Relaxed structures: Cmcm YGe(111) on Pnma Ir3Si4(100)

2 cells of YGe(111) on 3 of Ir3Si4(100), with [11-2] along [011]; the film is strained by +4.5% and −4.7% in the plane and +0.7% along its normal. The learned potential PET-MAD placed the film on the substrate, for up to three pairs of terminations. DFT then relaxed up to 6 Å on each side of the interface, with the rest of the substrate held and the rest of the film rigid, and the same atoms of each slab alone.

The interface (20 Ge, 36 Ir, 48 Si and 20 Y atoms), relaxed in r2SCAN+rVV10:
124
Lattice="3.691 5.7901 0 -7.382 5.7901 0 0 0 46.08" pbc="T T F"
Si -6.463 6.241 7.139
Si -2.772 6.241 7.139
Si 0.919 6.241 7.139
Si -0.926 3.456 8.048
Si -4.617 9.246 8.048
Si -0.926 9.246 8.048
Ir -4.618 5.743 8.622
Ir -0.927 5.743 8.622
Ir 2.764 5.743 8.622
Ir -2.773 2.203 8.698
Ir 0.918 2.203 8.698
Ir -2.773 7.993 8.698
Si -2.772 4.491 9.633
Si 0.919 4.491 9.633
Si -2.773 10.281 9.633
Si -0.926 1.642 10.417
Si -4.617 7.432 10.417
Si -0.926 7.432 10.417
Ir -2.773 2.914 11.479
Ir 0.918 2.914 11.479
Ir -4.616 5.169 11.472
Ir -0.925 5.169 11.472
Ir 2.766 5.169 11.472
Ir -2.773 8.704 11.479
Si -6.461 6.434 12.041
Si -2.77 6.434 12.041
Si 0.921 6.434 12.041
Si -0.923 3.342 13.049
Si -4.614 9.132 13.049
Si -0.923 9.132 13.049
Si -4.614 5.942 13.824
Si -0.923 5.942 13.824
Si 2.768 5.942 13.824
Ir 0.923 1.764 14.168
Ir -2.768 7.555 14.168
Ir 0.923 7.555 14.168
Ir -4.614 4.026 15.353
Ir -0.923 4.026 15.353
Ir -4.614 9.816 15.353
Si -6.459 5.638 15.698
Si -2.768 5.638 15.698
Si 0.923 5.638 15.698
Si -2.768 2.448 16.472
Si 0.923 2.448 16.472
Si -2.768 8.238 16.472
Si -4.614 5.144 17.47
Si -0.923 5.144 17.47
Si 2.768 5.144 17.47
Ir -6.459 6.41 18.042
Ir -2.768 6.41 18.042
Ir 0.923 6.41 18.042
Ir -0.923 2.897 18.083
Ir -4.614 8.687 18.083
Ir -0.923 8.687 18.083
Si -2.768 4.149 19.099
Si 0.923 4.149 19.099
Si -2.768 9.939 19.099
Si -0.918 1.245 19.874
Si -4.592 7.061 19.874
Si -0.919 7.068 19.871
Ir -0.93 3.493 20.911
Ir -6.423 5.795 20.867
Ir -2.735 5.81 20.887
Ir 0.906 5.772 20.856
Ir -4.6 9.319 20.882
Ir -0.903 9.325 20.91
Si -2.774 2.214 21.501
Si 0.948 2.255 21.507
Si -2.759 8.06 21.524
Si 2.797 5.391 22.438
Si -0.947 5.328 22.54
Si -4.573 5.431 22.498
Si -0.947 2.682 23.239
Si -0.881 8.548 23.223
Si -4.617 8.622 23.274
Ir 0.895 6.886 23.585
Ir -6.444 7.05 23.618
Ir -2.769 7.141 23.701
Ir -1.142 4.502 24.742
Ir -4.199 4.694 24.703
Ir 2.695 4.811 24.669
Si -2.644 9.407 24.859
Si 0.925 3.275 24.981
Si -2.866 2.847 25.074
Y -0.74 1.488 26.498
Y -2.565 7.151 26.72
Ge -3.994 9.806 26.93
Ge -2.292 4.382 26.952
Y 0.542 4.932 27.359
Y -5.119 4.97 27.515
Ge -5.497 7.937 27.581
Ge 0.142 7.955 27.69
Ge -3.784 7.009 29.54
Ge 1.792 6.995 29.455
Y -2.347 4.279 29.737
Y -4.204 10.051 29.748
Y 0.694 2.03 30.319
Y -1.145 7.808 30.336
Ge 0.283 5.106 30.43
Ge -5.275 5.101 30.486
Ge -3.558 4.144 32.359
Ge 1.979 4.144 32.359
Y -3.962 7.196 32.507
Y 1.574 7.196 32.507
Y -0.944 4.949 33.165
Y -2.789 10.739 33.165
Ge 0.494 2.211 33.312
Ge -1.351 8.001 33.312
Ge -5.205 7.042 35.183
Ge 0.331 7.042 35.183
Y -3.777 4.306 35.325
Y 1.76 4.306 35.325
Y -0.739 2.045 35.97
Y -2.585 7.835 35.97
Ge -1.147 5.093 36.111
Ge -2.992 10.883 36.111
Ge -5.047 4.142 38.126
Ge 0.49 4.142 38.126
Y -5.395 7.271 38.111
Y 0.141 7.271 38.111
Y -2.313 4.918 38.76
Y -4.159 10.708 38.76
Ge -0.838 2.107 38.977
Ge -2.683 7.897 38.977

The strained slab of Cmcm YGe(111) alone (20 Ge and 20 Y atoms), relaxed in r2SCAN+rVV10:
40
Lattice="3.691 5.7901 0 -7.382 5.7901 0 0 0 25.6" pbc="T T F"
Ge -2.229 4.079 6.613
Ge -4.075 9.869 6.613
Y -0.775 1.329 6.872
Y -2.621 7.119 6.873
Y -5.053 4.777 7.536
Y 0.484 4.777 7.536
Ge -5.414 7.871 7.452
Ge 0.123 7.87 7.453
Ge -3.742 6.933 9.519
Ge 1.795 6.934 9.519
Y -2.332 4.201 9.639
Y -4.177 9.991 9.639
Y 0.729 1.951 10.288
Y -1.117 7.741 10.288
Ge -5.267 5 10.447
Ge 0.27 4.999 10.448
Ge -3.537 4.059 12.326
Ge 1.999 4.059 12.326
Y -3.942 7.111 12.474
Y 1.595 7.111 12.474
Y -0.923 4.864 13.131
Y -2.769 10.654 13.131
Ge 0.515 2.126 13.278
Ge -1.331 7.916 13.278
Ge -5.185 6.956 15.149
Ge 0.352 6.956 15.149
Y -3.756 4.22 15.292
Y 1.78 4.22 15.292
Y -0.719 1.96 15.936
Y -2.564 7.75 15.936
Ge -1.126 5.007 16.078
Ge -2.972 10.797 16.078
Ge -5.026 4.057 18.093
Ge 0.51 4.057 18.093
Y -5.375 7.186 18.077
Y 0.162 7.186 18.077
Y -2.293 4.833 18.726
Y -4.139 10.623 18.726
Ge -0.817 2.022 18.944
Ge -2.663 7.812 18.944

The interface (20 Ge, 36 Ir, 48 Si and 20 Y atoms), relaxed in r2SCAN+rVV10:
124
Lattice="3.691 5.7901 0 -7.382 5.7901 0 0 0 44.8" pbc="T T F"
Si -0.928 1.752 6.642
Si -4.619 7.542 6.642
Si -0.928 7.542 6.642
Ir -4.622 5.164 7.526
Ir -0.931 5.164 7.526
Ir 2.76 5.164 7.526
Ir -2.774 2.943 7.574
Ir 0.917 2.943 7.574
Ir -2.774 8.733 7.574
Si -6.467 6.415 7.967
Si -2.776 6.415 7.967
Si 0.915 6.415 7.967
Si -0.926 3.32 9.098
Si -4.617 9.11 9.098
Si -0.926 9.11 9.098
Si -4.616 5.943 9.812
Si -0.925 5.943 9.812
Si 2.766 5.943 9.812
Ir 0.921 1.72 10.202
Ir -2.77 7.51 10.202
Ir 0.921 7.51 10.202
Ir -4.615 4.027 11.377
Ir -0.924 4.027 11.377
Ir -4.615 9.817 11.377
Si -6.459 5.638 11.722
Si -2.768 5.638 11.722
Si 0.923 5.638 11.722
Si -2.768 2.448 12.497
Si 0.923 2.448 12.497
Si -2.768 8.238 12.497
Si -4.614 5.144 13.494
Si -0.923 5.144 13.494
Si 2.768 5.144 13.494
Ir -0.923 2.897 14.107
Ir -6.459 6.41 14.067
Ir -2.768 6.41 14.067
Ir 0.923 6.41 14.067
Ir -4.614 8.687 14.107
Ir -0.923 8.687 14.107
Si -2.768 4.149 15.123
Si 0.923 4.149 15.123
Si -2.768 9.939 15.123
Si -0.923 1.254 15.876
Si -4.614 7.044 15.876
Si -0.923 7.044 15.876
Ir -0.923 3.515 16.933
Ir -6.459 5.792 16.892
Ir -2.768 5.792 16.892
Ir 0.923 5.792 16.892
Ir -4.614 9.306 16.933
Ir -0.923 9.306 16.933
Si -2.768 2.249 17.506
Si 0.923 2.249 17.506
Si -2.768 8.039 17.506
Si -4.614 5.343 18.503
Si -0.923 5.343 18.503
Si 2.768 5.343 18.503
Si -0.927 2.721 19.297
Si -4.609 8.521 19.255
Si -0.928 8.545 19.289
Ir -6.435 6.916 19.615
Ir -2.758 6.924 19.634
Ir 0.897 6.92 19.615
Ir 2.75 4.596 20.714
Ir -0.955 4.6 20.842
Ir -4.612 4.679 20.847
Si -2.797 3.027 21.198
Si 0.92 3.065 21.152
Si -2.768 8.871 21.16
Si 0.726 6.199 21.897
Si -6.249 6.302 21.939
Si -2.765 6.284 21.945
Si -4.592 9.411 22.9
Si -0.929 9.359 23.019
Si -0.974 3.364 23.067
Ir 2.785 5.986 23.153
Ir 1.012 2.319 23.519
Ir -1.127 5.668 23.643
Ir 0.79 7.93 23.599
Ir -2.8 8.184 23.559
Ir -4.406 5.814 23.722
Si 1.066 4.855 24.179
Si -2.896 10.669 24.256
Si -2.73 4.25 24.638
Ge -0.101 6.807 25.763
Ge -5.6 7.044 25.752
Y -1.448 9.529 26.162
Y 2.745 6.119 26.332
Y 0.198 3.775 26.362
Y -2.809 6.316 26.585
Ge -4.22 9.009 26.791
Ge -2.461 3.261 27.043
Y 0.107 6.895 28.749
Ge 1.546 4.16 28.803
Ge -4.035 4.268 28.804
Y -5.47 6.905 28.821
Y -1.111 3.387 29.596
Ge 3.016 6.107 29.63
Y -2.967 9.162 29.564
Ge -2.52 6.149 29.675
Ge -4.231 7.02 31.556
Ge 1.306 7.02 31.556
Y -3.826 3.968 31.703
Y 1.71 3.968 31.703
Y -6.845 6.215 32.361
Y -1.308 6.215 32.361
Ge -0.901 3.163 32.508
Ge -2.746 8.953 32.508
Ge -2.583 4.123 34.379
Ge -4.428 9.913 34.379
Y -4.012 6.859 34.522
Y 1.525 6.859 34.522
Y 0.333 3.329 35.166
Y -1.513 9.12 35.166
Ge -6.642 6.072 35.308
Ge -1.105 6.072 35.308
Ge -0.896 1.232 37.323
Y -2.393 3.893 37.307
Ge -2.742 7.022 37.323
Y -4.239 9.683 37.307
Y -5.475 6.246 37.956
Y 0.061 6.246 37.956
Ge 0.431 3.267 38.174
Ge -1.414 9.057 38.174

The interface (20 Ge, 36 Ir, 48 Si and 20 Y atoms), relaxed in r2SCAN+rVV10:
124
Lattice="3.691 5.7901 0 -7.382 5.7901 0 0 0 44.8" pbc="T T F"
Si -0.922 2.576 6.638
Si -4.613 8.366 6.638
Si -0.922 8.366 6.638
Ir -6.46 6.978 6.976
Ir -2.769 6.978 6.976
Ir 0.922 6.978 6.976
Ir -4.615 4.546 8.032
Ir -0.924 4.546 8.032
Ir 2.767 4.546 8.032
Si -2.77 3.057 8.371
Si 0.922 3.057 8.371
Si -2.769 8.847 8.371
Si -6.458 6.178 9.14
Si -2.767 6.178 9.14
Si 0.924 6.178 9.14
Si -0.921 3.535 10.14
Si -4.612 9.325 10.14
Si -0.921 9.325 10.14
Ir -2.769 2.257 10.724
Ir 0.922 2.257 10.724
Ir -2.769 8.047 10.724
Ir -4.616 5.8 10.762
Ir -0.925 5.8 10.762
Ir 2.766 5.8 10.762
Si -2.768 4.536 11.768
Si 0.923 4.536 11.768
Si -2.768 10.326 11.768
Si -0.923 1.641 12.521
Si -4.614 7.431 12.521
Si -0.923 7.431 12.521
Ir -2.768 2.893 13.537
Ir 0.923 2.893 13.537
Ir -2.768 8.683 13.537
Ir -4.614 5.17 13.578
Ir -0.923 5.17 13.578
Ir 2.768 5.17 13.578
Si -6.459 6.436 14.15
Si -2.768 6.436 14.15
Si 0.923 6.436 14.15
Si -0.923 3.342 15.148
Si -4.614 9.132 15.148
Si -0.923 9.132 15.148
Si -4.614 5.942 15.922
Si -0.923 5.942 15.922
Si 2.768 5.942 15.922
Ir 0.923 1.764 16.267
Ir -2.768 7.555 16.267
Ir 0.923 7.555 16.267
Ir -4.614 4.026 17.452
Ir -0.923 4.026 17.452
Ir -4.614 9.816 17.452
Si -6.459 5.638 17.796
Si -2.768 5.638 17.796
Si 0.923 5.638 17.796
Si -2.768 2.448 18.571
Si 0.923 2.448 18.571
Si -2.768 8.238 18.571
Si -4.603 5.144 19.575
Si -0.935 5.142 19.597
Si 2.753 5.159 19.582
Ir -6.453 6.416 20.041
Ir -0.966 2.896 20.195
Ir -2.781 6.419 20.167
Ir 0.906 6.404 20.189
Ir -4.618 8.694 20.157
Ir -0.889 8.678 20.186
Si -2.776 9.869 21.128
Si 0.881 4.131 21.248
Si -2.759 4.177 21.282
Si -4.592 7.113 21.949
Si -1.056 1.279 22.008
Si -0.928 7.151 22.056
Ir -6.511 5.811 22.705
Ir -0.978 3.486 23.031
Ir -4.714 9.326 22.975
Ir -0.925 9.387 22.984
Ir 0.785 5.756 23.103
Ir -2.712 5.88 23.055
Si 0.867 2.185 23.753
Si -2.83 2.262 23.802
Si -2.797 8.21 23.802
Si -4.766 5.642 24.156
Si 2.936 5.472 24.293
Si -1.157 5.149 24.711
Ge 0.218 6.753 25.893
Y 1.568 3.855 25.993
Y -3.92 3.8 26.073
Ge -5.319 6.539 26.26
Y -0.8 1.566 26.598
Y -2.617 7.223 26.701
Ge -3.077 10.299 26.936
Ge -1.295 4.456 27.055
Ge 0.521 3.517 28.835
Ge -1.412 9.337 28.8
Y 0.031 6.581 28.913
Y -5.493 6.613 29.02
Y -2.469 4.355 29.627
Y -4.302 10.167 29.615
Ge -1.044 1.633 29.692
Ge -2.884 7.441 29.728
Ge -6.725 6.487 31.621
Ge -1.188 6.487 31.621
Y 0.253 3.749 31.769
Y -1.593 9.539 31.769
Y -4.111 7.292 32.427
Y 1.426 7.292 32.427
Ge -2.673 4.553 32.574
Ge 2.864 4.554 32.574
Ge -0.991 3.594 34.445
Ge -2.836 9.384 34.445
Y 0.438 0.858 34.587
Y -1.407 6.648 34.587
Y -3.906 4.387 35.232
Y 1.63 4.387 35.232
Ge -4.314 7.435 35.373
Ge 1.223 7.435 35.373
Ge -0.832 0.695 37.388
Y -1.18 3.824 37.373
Ge -2.677 6.485 37.388
Y -3.026 9.614 37.373
Y -5.481 7.261 38.022
Y 0.056 7.261 38.022
Ge -4.005 4.45 38.239
Ge 1.532 4.45 38.239
